Relaxed surfaces of Zr2Nb2C3 (R-3m)

Miller indices refer to the conventional cell with roughly a = 3.2 Å, c = 31.1 Å. A slab's termination, or an adsorbate's site, needn't be the most stable one. Unless it was free, the lattice is the bulk crystal's, which may come from another functional.

A (0001) slab (3 C, 2 Nb and 2 Zr atoms), relaxed in RPBE:
7
Lattice="3.2651 0 0 -1.6326 2.8277 0 0 0 22.932" pbc="T T F"
Nb 0 0 7.576
C 0 1.885 8.579
Zr 1.633 0.943 10.143
C 0 0 11.466
Zr 0 1.885 12.789
C 1.633 0.943 14.353
Nb 0 0 15.356

A (0001) slab with CO added as an adsorbate (10 C, 6 Nb, 1 O and 6 Zr atoms), relaxed in RPBE with the first 12 atoms held:
23
Lattice="0 5.6554 0 -4.8977 2.8277 0 0 0 22.932" pbc="T T F"
Nb 0 0 6.326
Nb -1.633 2.828 6.326
Nb -3.265 5.655 6.326
C -3.265 1.885 7.329
C 0 1.885 7.329
C -1.633 4.713 7.329
Zr -1.633 0.943 8.893
Zr -3.265 3.77 8.893
Zr 0 3.77 8.893
C 0 0 10.216
C -1.633 2.828 10.216
C -3.265 5.655 10.216
Zr 0 1.876 11.512
Zr -3.263 1.883 11.575
Zr -1.635 4.711 11.575
C -1.624 0.96 13.047
C -3.275 3.788 13.047
C -0.001 3.742 13.077
Nb 0 0.175 14.2
Nb -1.551 2.797 14.166
Nb -3.349 5.626 14.165
C 0 1.697 15.535
O -0.002 2.896 16.021

A (0001) slab with CO added as an adsorbate (10 C, 6 Nb, 1 O and 6 Zr atoms), relaxed in RPBE with the first 12 atoms held:
23
Lattice="0 5.6554 0 -4.8977 2.8277 0 0 0 22.932" pbc="T T F"
Nb 0 0 6.326
Nb -1.633 2.828 6.326
Nb -3.265 5.655 6.326
C -3.265 1.885 7.329
C 0 1.885 7.329
C -1.633 4.713 7.329
Zr -1.633 0.943 8.893
Zr -3.265 3.77 8.893
Zr 0 3.77 8.893
C 0 0 10.216
C -1.633 2.828 10.216
C -3.265 5.655 10.216
Zr -3.268 1.887 11.554
Zr -4.896 4.712 11.556
Zr -1.631 4.712 11.556
C -1.645 0.95 12.922
C -0.012 3.746 13.149
C -3.25 3.792 13.149
Nb -1.62 2.741 14.126
Nb -3.184 5.688 14.126
Nb -0.08 0.046 14.152
C -1.347 0.778 15.594
O -2.368 1.367 16.069
